Relaxed point defects in Ti2AlN (P63/mmc)

Each is one defect in a periodic cell, named by the atoms that it adds and removes. Nearby atoms may have rearranged, and its site needn't be the most stable one. Unless it was free, the lattice is the bulk crystal's, which may come from another functional.

One interstitial H atom (Al14HN14Ti28), relaxed in r2SCAN with the lattice free:
57
Lattice="5.9487 5.1517 0 1.4872 -7.7275 0 0 0 -13.6622" pbc="T T T"
Ti 1.487 -4.288 -12.503
Ti 4.462 -4.295 -12.491
Ti 2.975 -1.719 -12.488
Ti 5.943 -1.724 -12.503
Ti 1.494 0.853 -12.503
Ti 4.462 0.856 -12.491
Ti 5.95 3.432 -12.491
Al 1.488 -6.012 -10.392
Al 2.977 -3.434 -10.243
Al 5.947 -3.44 -10.243
Al 1.488 -0.864 -10.243
Al 4.459 -0.86 -10.243
Al 2.978 1.715 -10.243
Al 5.947 1.718 -10.243
H 1.488 -6.012 -8.682
Ti 1.487 -4.281 -7.986
Ti 4.462 -4.294 -7.993
Ti 2.975 -1.719 -7.992
Ti 5.937 -1.727 -7.986
Ti 1.5 0.85 -7.986
Ti 4.461 0.856 -7.993
Ti 5.95 3.432 -7.993
N 2.976 -5.153 -6.809
N 1.488 -2.57 -6.81
N 4.455 -2.582 -6.81
N 0 -0.004 -6.809
N 2.982 -0.006 -6.81
N 5.948 -0.001 -6.809
N 4.462 2.574 -6.822
Ti 1.488 -6.012 -5.634
Ti 2.974 -3.437 -5.649
Ti 5.948 -3.439 -5.65
Ti 1.488 -0.86 -5.649
Ti 4.462 -0.861 -5.649
Ti 2.977 1.716 -5.65
Ti 5.948 1.717 -5.65
Al 1.485 -4.292 -3.408
Al 4.462 -4.296 -3.41
Al 2.975 -1.719 -3.409
Al 5.948 -1.723 -3.408
Al 1.491 0.857 -3.408
Al 4.463 0.857 -3.41
Al 5.948 3.433 -3.41
Ti 1.488 -6.012 -1.173
Ti 2.975 -3.436 -1.17
Ti 5.949 -3.438 -1.17
Ti 1.488 -0.861 -1.17
Ti 4.461 -0.861 -1.17
Ti 2.976 1.716 -1.17
Ti 5.947 1.716 -1.17
N 2.975 -5.153 -0.006
N 1.488 -2.575 -0.004
N 4.459 -2.579 -0.004
N 0.001 -0.003 -0.006
N 2.978 -0.004 -0.004
N 5.948 -0.002 -0.006
N 4.462 2.574 0.001

One interstitial O atom (Al18N18OTi36), relaxed in r2SCAN with the lattice free:
73
Lattice="4.4754 7.7517 0 4.4754 -7.7517 0 0 0 -13.6055" pbc="T T T"
N 1.492 -2.581 -13.596
N 4.477 -2.578 -13.598
N 2.987 0.003 -13.598
N 5.967 0.003 -13.598
N 4.477 2.59 -13.596
N 2.987 5.17 -13.596
Ti 4.477 -4.308 -12.454
Ti 1.489 0.868 -12.454
Ti 7.465 0.868 -12.454
Ti 2.989 -1.717 -12.435
Ti 5.965 -1.717 -12.435
Ti 4.477 0.861 -12.435
Ti 2.986 3.449 -12.436
Ti 5.968 3.449 -12.436
Ti 4.477 6.032 -12.436
Al 4.477 -6.025 -10.201
Al 2.988 -3.444 -10.201
Al 5.966 -3.444 -10.201
Al 1.492 -0.854 -10.201
Al 4.477 -0.858 -10.201
Al 7.462 -0.854 -10.201
Al 2.981 1.725 -10.201
Al 5.973 1.725 -10.201
Al 4.477 4.31 -10.201
Ti 2.989 -1.717 -7.968
Ti 5.965 -1.717 -7.968
Ti 4.477 0.861 -7.968
Ti 2.986 3.449 -7.967
Ti 5.968 3.449 -7.967
Ti 4.477 6.032 -7.967
Ti 4.477 -4.308 -7.948
Ti 1.489 0.868 -7.948
Ti 7.465 0.868 -7.948
N 4.477 -7.741 -6.793
N 2.992 -5.168 -6.793
N 5.962 -5.168 -6.793
N 1.492 -2.581 -6.806
N 4.477 -2.578 -6.805
N 2.987 0.003 -6.805
N 5.967 0.003 -6.805
N 4.477 2.59 -6.806
N 2.987 5.17 -6.806
Ti 4.477 -6.025 -5.562
Ti 2.985 -3.438 -5.648
Ti 5.969 -3.438 -5.648
Ti 1.497 -0.86 -5.648
Ti 4.477 -0.858 -5.623
Ti 7.457 -0.86 -5.648
Ti 2.988 1.724 -5.648
Ti 5.965 1.724 -5.648
Ti 4.477 4.31 -5.643
O 4.477 -6.025 -3.399
Al 4.477 -4.141 -3.399
Al 2.979 -1.723 -3.399
Al 5.975 -1.723 -3.399
Al 1.633 0.784 -3.399
Al 7.321 0.784 -3.399
Al 4.477 0.873 -3.399
Al 2.983 3.448 -3.399
Al 5.971 3.448 -3.399
Al 4.477 6.035 -3.399
Ti 4.477 -6.025 -1.236
Ti 4.477 -0.858 -1.174
Ti 4.477 4.31 -1.154
Ti 2.985 -3.438 -1.149
Ti 5.969 -3.438 -1.149
Ti 1.497 -0.86 -1.149
Ti 7.457 -0.86 -1.149
Ti 2.988 1.724 -1.149
Ti 5.965 1.724 -1.149
N 4.477 -7.741 -0.004
N 2.992 -5.168 -0.004
N 5.962 -5.168 -0.004

One interstitial C atom (Al18CN18Ti36), relaxed in r2SCAN with the lattice free:
73
Lattice="4.482 7.763 0 4.482 -7.763 0 0 0 -13.6007" pbc="T T T"
N 4.484 -2.594 -13.596
N 2.993 -0.013 -13.596
N 5.974 -0.013 -13.596
N 4.484 2.581 -13.585
N 2.993 5.163 -13.585
N 5.974 5.163 -13.585
Ti 4.484 -4.341 -12.481
Ti 1.48 0.861 -12.481
Ti 7.487 0.861 -12.481
Ti 2.994 -1.733 -12.432
Ti 5.973 -1.733 -12.432
Ti 4.484 0.847 -12.432
Ti 2.992 3.441 -12.432
Ti 5.975 3.441 -12.432
Ti 4.484 6.025 -12.432
Al 4.484 -6.048 -10.21
Al 3 -3.474 -10.21
Al 5.967 -3.474 -10.21
Al 1.489 -0.857 -10.21
Al 4.484 -0.873 -10.21
Al 7.478 -0.857 -10.21
Al 2.973 1.712 -10.21
Al 5.994 1.712 -10.21
Al 4.484 4.302 -10.21
Ti 2.994 -1.733 -7.987
Ti 5.973 -1.733 -7.987
Ti 4.484 0.847 -7.987
Ti 2.992 3.441 -7.987
Ti 5.975 3.441 -7.987
Ti 4.484 6.025 -7.987
Ti 4.484 -4.341 -7.938
Ti 1.48 0.861 -7.938
Ti 7.487 0.861 -7.938
N 4.484 -2.594 -6.824
N 2.993 -0.013 -6.824
N 5.974 -0.013 -6.824
N 1.496 2.577 -6.783
N 4.484 2.581 -6.835
N 7.471 2.577 -6.783
N 2.993 5.163 -6.835
N 5.974 5.163 -6.835
N 4.484 7.752 -6.783
Ti 2.98 -3.443 -5.672
Ti 5.987 -3.443 -5.672
Ti 1.506 -0.891 -5.672
Ti 7.461 -0.891 -5.672
Ti 3.01 1.714 -5.672
Ti 5.957 1.714 -5.672
Ti 4.484 4.302 -5.663
Ti 4.484 -0.873 -5.646
Ti 4.484 -6.048 -5.456
C 4.484 -6.048 -3.41
Al 4.484 -4.077 -3.41
Al 2.973 -1.745 -3.41
Al 5.994 -1.745 -3.41
Al 1.709 0.729 -3.41
Al 7.258 0.729 -3.41
Al 4.484 0.871 -3.41
Al 3.013 3.453 -3.41
Al 5.954 3.453 -3.41
Al 4.484 6 -3.41
Ti 4.484 -6.048 -1.363
Ti 4.484 -0.873 -1.173
Ti 4.484 4.302 -1.156
Ti 2.98 -3.443 -1.147
Ti 5.987 -3.443 -1.147
Ti 1.506 -0.89 -1.147
Ti 7.461 -0.89 -1.147
Ti 3.01 1.714 -1.147
Ti 5.957 1.714 -1.147
N 1.496 2.577 -0.036
N 7.471 2.577 -0.036
N 4.484 7.752 -0.036

One interstitial Cu atom (Al18CuN18Ti36), relaxed in r2SCAN with the lattice free:
73
Lattice="4.4877 7.7729 0 4.4877 -7.7729 0 0 0 -13.6215" pbc="T T T"
Ti 3.014 -1.708 -12.56
Ti 1.548 0.831 -12.56
Ti 4.479 0.831 -12.56
Ti 4.504 -4.337 -12.469
Ti 5.998 -1.739 -12.495
Ti 7.502 0.855 -12.469
Ti 3.014 3.431 -12.495
Ti 6.012 3.436 -12.469
Ti 4.517 6.034 -12.495
Al 4.893 -6.282 -10.258
Cu 3.014 -5.197 -10.258
Al 6.039 -3.451 -10.258
Al 3.014 -3.028 -10.258
Al 1.527 -0.874 -10.258
Al 4.5 -0.874 -10.258
Al 7.502 -0.918 -10.258
Al 5.622 1.491 -10.258
Al 3.014 1.701 -10.258
Al 4.476 4.322 -10.258
Ti 4.504 -4.337 -8.047
Ti 3.014 -1.708 -7.956
Ti 5.998 -1.738 -8.021
Ti 1.548 0.831 -7.956
Ti 4.479 0.831 -7.956
Ti 7.502 0.855 -8.047
Ti 3.014 3.431 -8.021
Ti 6.012 3.436 -8.047
Ti 4.517 6.034 -8.021
N 3.014 -5.197 -6.862
N 3.014 5.167 -6.86
N 1.517 -2.612 -6.847
N 4.51 -2.612 -6.847
N 0.017 -0.013 -6.847
N 3.014 -0.015 -6.783
N 6.011 -0.013 -6.847
N 1.514 2.579 -6.847
N 4.514 2.579 -6.847
Ti 4.504 -6.057 -5.697
Ti 3.014 -3.477 -5.697
Ti 6.005 -3.47 -5.696
Ti 1.505 -0.887 -5.663
Ti 4.523 -0.887 -5.663
Ti 7.502 -0.879 -5.696
Ti 3.014 1.727 -5.663
Ti 6.012 1.716 -5.697
Ti 4.51 4.303 -5.696
Al 4.51 -4.333 -3.447
Al 3.014 -1.755 -3.447
Al 6.02 -1.751 -3.447
Al 7.502 0.848 -3.447
Al 1.507 0.855 -3.447
Al 4.521 0.855 -3.447
Al 6.005 3.44 -3.447
Al 3.014 3.456 -3.447
Al 4.496 6.022 -3.447
Ti 4.504 -6.057 -1.198
Ti 3.014 -3.477 -1.198
Ti 6.005 -3.47 -1.198
Ti 1.505 -0.887 -1.231
Ti 4.523 -0.887 -1.231
Ti 7.502 -0.879 -1.198
Ti 3.014 1.727 -1.231
Ti 6.012 1.716 -1.198
Ti 4.51 4.303 -1.198
N 3.014 -0.015 -0.111
N 3.014 -5.197 -0.032
N 1.517 -2.612 -0.048
N 4.51 -2.612 -0.048
N 0.017 -0.013 -0.048
N 6.011 -0.013 -0.048
N 1.514 2.579 -0.048
N 4.514 2.579 -0.048
N 3.014 5.167 -0.035

One interstitial F atom (Al18FN18Ti36), relaxed in r2SCAN with the lattice free:
73
Lattice="4.4759 7.7526 0 4.4759 -7.7526 0 0 0 -13.6334" pbc="T T T"
N 2.99 -5.174 -13.63
N 4.477 -2.584 -13.63
N 0.002 0.001 -13.63
N 2.989 -0.005 -13.63
N 5.966 -0.005 -13.63
N 1.489 2.578 -13.63
N 4.477 2.585 -13.628
N 2.989 5.163 -13.628
N 5.966 5.163 -13.628
Ti 4.477 -4.31 -12.471
Ti 2.991 -1.723 -12.468
Ti 5.964 -1.723 -12.468
Ti 1.494 0.858 -12.471
Ti 4.477 0.852 -12.468
Ti 7.461 0.858 -12.471
Ti 2.985 3.442 -12.47
Ti 5.97 3.442 -12.47
Ti 4.477 6.027 -12.47
Al 4.477 -6.033 -10.23
Al 2.987 -3.446 -10.23
Al 5.968 -3.446 -10.23
Al 1.497 -0.866 -10.23
Al 4.477 -0.865 -10.23
Al 7.458 -0.866 -10.23
Al 2.988 1.717 -10.23
Al 5.967 1.717 -10.23
Al 4.477 4.304 -10.23
Ti 4.477 -4.31 -7.99
Ti 2.991 -1.723 -7.992
Ti 5.964 -1.723 -7.992
Ti 1.494 0.858 -7.99
Ti 4.477 0.852 -7.992
Ti 7.461 0.858 -7.99
Ti 2.985 3.442 -7.991
Ti 5.97 3.442 -7.991
Ti 4.477 6.027 -7.991
N 2.99 -5.174 -6.831
N 4.477 -2.584 -6.83
N 0.002 0.001 -6.831
N 2.989 -0.005 -6.83
N 5.966 -0.005 -6.83
N 1.489 2.578 -6.831
N 4.477 2.585 -6.833
N 2.989 5.163 -6.833
N 5.966 5.163 -6.833
Ti 4.477 -6.033 -5.662
Ti 2.985 -3.446 -5.674
Ti 5.97 -3.446 -5.674
Ti 1.495 -0.867 -5.674
Ti 7.46 -0.867 -5.674
Ti 2.988 1.719 -5.674
Ti 5.967 1.719 -5.674
Ti 4.477 4.304 -5.652
Ti 4.477 -0.865 -5.63
F 4.477 -6.033 -3.414
Al 4.477 -4.01 -3.414
Al 2.955 -1.744 -3.414
Al 6 -1.744 -3.414
Al 1.754 0.707 -3.414
Al 7.201 0.707 -3.414
Al 4.477 0.894 -3.414
Al 2.97 3.433 -3.414
Al 5.985 3.433 -3.414
Al 4.477 6.045 -3.414
Ti 4.477 -6.033 -1.166
Ti 2.985 -3.446 -1.153
Ti 5.97 -3.446 -1.153
Ti 1.495 -0.867 -1.153
Ti 4.477 -0.865 -1.197
Ti 7.46 -0.867 -1.153
Ti 2.988 1.719 -1.153
Ti 5.967 1.719 -1.153
Ti 4.477 4.304 -1.175

One interstitial He atom (Al18HeN18Ti36), relaxed in r2SCAN with the lattice free:
73
Lattice="4.4703 7.7428 0 4.4703 -7.7428 0 0 0 -13.6598" pbc="T T T"
Ti 4.472 -4.305 -12.512
Ti 2.98 -1.721 -12.512
Ti 5.964 -1.721 -12.512
Ti 1.533 0.883 -12.505
Ti 4.472 0.864 -12.499
Ti 7.411 0.883 -12.505
Ti 2.986 3.438 -12.499
Ti 5.958 3.438 -12.499
Ti 4.472 5.974 -12.505
He 0.002 -0.001 -11.466
Al 4.472 -5.814 -10.171
Al 2.993 -3.436 -10.243
Al 5.95 -3.436 -10.243
Al 1.673 -0.966 -10.171
Al 7.271 -0.966 -10.171
Al 4.472 -0.875 -10.243
Al 2.988 1.723 -10.249
Al 5.956 1.723 -10.249
Al 4.472 4.293 -10.249
Ti 4.472 -4.282 -7.956
Ti 2.999 -1.732 -7.956
Ti 5.944 -1.732 -7.956
Ti 1.49 0.858 -8.01
Ti 4.472 0.854 -8.005
Ti 7.454 0.858 -8.01
Ti 2.978 3.443 -8.005
Ti 5.966 3.443 -8.005
Ti 4.472 6.023 -8.01
N 4.472 -2.582 -6.781
N 0.002 -0.001 -6.844
N 2.98 0.001 -6.824
N 5.964 0.001 -6.824
N 1.493 2.577 -6.824
N 4.472 2.58 -6.84
N 7.451 2.577 -6.824
N 2.985 5.161 -6.824
N 5.959 5.161 -6.824
Ti 4.472 -6.03 -5.665
Ti 1.486 -0.858 -5.665
Ti 7.458 -0.858 -5.665
Ti 2.986 1.722 -5.668
Ti 5.958 1.722 -5.668
Ti 4.472 4.296 -5.668
Ti 2.975 -3.446 -5.648
Ti 5.969 -3.446 -5.648
Ti 4.472 -0.854 -5.648
Al 4.472 -4.309 -3.416
Al 2.977 -1.719 -3.416
Al 5.967 -1.719 -3.416
Al 1.488 0.857 -3.422
Al 4.472 0.868 -3.42
Al 7.456 0.857 -3.422
Al 2.99 3.436 -3.42
Al 5.954 3.436 -3.42
Al 4.472 6.025 -3.422
Ti 4.472 -6.031 -1.183
Ti 2.978 -3.444 -1.173
Ti 5.965 -3.444 -1.173
Ti 1.485 -0.858 -1.183
Ti 4.472 -0.857 -1.173
Ti 7.459 -0.858 -1.183
Ti 2.986 1.722 -1.182
Ti 5.958 1.722 -1.182
Ti 4.472 4.296 -1.182
N 2.981 -5.16 -0.018
N 1.494 -2.584 -0.018
N 4.472 -2.582 -0.019
N 0.002 -0.001 -0.014
N 2.985 -0.002 -0.018
N 5.959 -0.002 -0.018
N 1.493 2.583 -0.018
N 4.472 2.58 -0.01
N 2.98 5.158 -0.018

One interstitial B atom (Al18BN18Ti36), relaxed in r2SCAN with the lattice free:
73
Lattice="4.4771 7.7545 0 4.477 -7.7545 0 0 0 -13.5514" pbc="T T T"
N 0.002 -0.001 -13.506
N 2.975 0.004 -13.533
N 5.982 0.004 -13.533
N 1.493 2.571 -13.533
N 4.479 2.584 -13.528
N 7.464 2.571 -13.533
N 2.996 5.176 -13.533
N 5.961 5.176 -13.533
Ti 4.479 -4.288 -12.423
Ti 3.005 -1.735 -12.423
Ti 5.953 -1.735 -12.423
Ti 4.479 0.854 -12.377
Ti 2.98 3.449 -12.377
Ti 5.977 3.449 -12.377
Ti 1.459 0.84 -12.271
Ti 7.498 0.84 -12.271
Ti 4.479 6.07 -12.271
Al 4.479 -5.682 -10.157
Al 2.994 -3.443 -10.157
Al 5.963 -3.443 -10.157
Al 1.797 -1.038 -10.157
Al 7.16 -1.038 -10.157
Al 4.479 -0.872 -10.157
B 0.002 -0.001 -10.157
Al 3.065 1.767 -10.157
Al 5.892 1.767 -10.157
Al 4.479 4.216 -10.157
Ti 1.459 0.84 -8.043
Ti 7.498 0.84 -8.043
Ti 4.479 6.07 -8.043
Ti 4.479 -4.288 -7.891
Ti 3.005 -1.735 -7.891
Ti 5.953 -1.735 -7.891
Ti 4.479 0.854 -7.936
Ti 2.98 3.449 -7.936
Ti 5.977 3.449 -7.936
N 0.002 -0.001 -6.807
N 2.975 0.004 -6.781
N 5.982 0.004 -6.781
N 1.493 2.571 -6.781
N 4.479 2.584 -6.786
N 7.464 2.571 -6.781
N 2.996 5.176 -6.781
N 5.961 5.176 -6.781
N 4.479 -2.586 -6.728
Ti 4.479 -6.044 -5.637
Ti 2.982 -3.45 -5.592
Ti 5.976 -3.45 -5.592
Ti 1.484 -0.857 -5.637
Ti 4.479 -0.857 -5.592
Ti 7.473 -0.857 -5.637
Ti 2.983 1.72 -5.63
Ti 5.974 1.72 -5.63
Ti 4.479 4.31 -5.63
Al 4.479 -4.321 -3.381
Al 2.976 -1.719 -3.381
Al 5.981 -1.719 -3.381
Al 1.486 0.856 -3.381
Al 4.479 0.871 -3.381
Al 7.471 0.856 -3.381
Al 2.995 3.44 -3.381
Al 5.962 3.44 -3.381
Al 4.479 6.04 -3.381
Ti 2.982 -3.45 -1.17
Ti 5.976 -3.45 -1.17
Ti 4.479 -0.857 -1.17
Ti 4.479 -6.044 -1.125
Ti 1.484 -0.857 -1.125
Ti 7.473 -0.857 -1.125
Ti 2.983 1.72 -1.132
Ti 5.974 1.72 -1.132
Ti 4.479 4.31 -1.132
N 4.479 -2.586 -0.034

One interstitial S atom (Al18N18STi36), relaxed in r2SCAN with the lattice free:
73
Lattice="4.4936 7.7831 0 4.4936 -7.7831 0 0 0 -13.6655" pbc="T T T"
N 1.503 2.593 -13.654
N 7.488 2.593 -13.654
N 4.495 7.776 -13.654
N 4.495 -2.589 -13.642
N 3.005 -0.008 -13.642
N 5.985 -0.008 -13.642
N 4.495 2.596 -13.629
N 3.001 5.183 -13.629
N 5.989 5.183 -13.629
Ti 4.495 -4.333 -12.498
Ti 3.007 -1.728 -12.483
Ti 5.984 -1.728 -12.483
Ti 1.495 0.864 -12.498
Ti 4.495 0.85 -12.483
Ti 7.495 0.864 -12.498
Ti 2.998 3.456 -12.478
Ti 5.992 3.456 -12.478
Ti 4.495 6.049 -12.478
Al 4.495 -6.057 -10.25
Al 3.005 -3.466 -10.25
Al 5.986 -3.466 -10.25
Al 1.5 -0.86 -10.25
Al 4.495 -0.868 -10.25
Al 7.49 -0.86 -10.25
Al 2.991 1.721 -10.25
Al 5.999 1.721 -10.25
Al 4.495 4.32 -10.25
Ti 4.495 -4.333 -8.003
Ti 3.007 -1.728 -8.018
Ti 5.984 -1.728 -8.018
Ti 1.495 0.864 -8.003
Ti 4.495 0.85 -8.018
Ti 7.495 0.864 -8.003
Ti 2.998 3.456 -8.023
Ti 5.992 3.456 -8.023
Ti 4.495 6.049 -8.023
N 4.495 -2.589 -6.859
N 3.005 -0.008 -6.859
N 5.985 -0.008 -6.859
N 4.495 2.596 -6.872
N 3.001 5.183 -6.872
N 5.989 5.183 -6.872
N 1.503 2.593 -6.847
N 7.488 2.593 -6.847
N 4.495 7.776 -6.847
Ti 4.495 -6.057 -5.661
Ti 2.984 -3.444 -5.711
Ti 6.006 -3.444 -5.711
Ti 1.509 -0.889 -5.711
Ti 7.482 -0.889 -5.711
Ti 3.02 1.728 -5.711
Ti 5.97 1.728 -5.711
Ti 4.495 4.32 -5.679
Ti 4.495 -0.868 -5.63
S 4.495 -6.057 -3.418
Al 4.495 -3.823 -3.418
Al 2.91 -1.783 -3.418
Al 6.08 -1.783 -3.418
Al 1.937 0.609 -3.418
Al 7.054 0.609 -3.418
Al 4.495 0.962 -3.418
Al 3.022 3.47 -3.418
Al 5.968 3.47 -3.418
Al 4.495 6.022 -3.418
Ti 4.495 -6.057 -1.174
Ti 4.495 -0.868 -1.205
Ti 4.495 4.32 -1.156
Ti 2.984 -3.444 -1.124
Ti 6.006 -3.444 -1.124
Ti 1.509 -0.889 -1.124
Ti 7.482 -0.889 -1.124
Ti 3.02 1.728 -1.124
Ti 5.97 1.728 -1.124
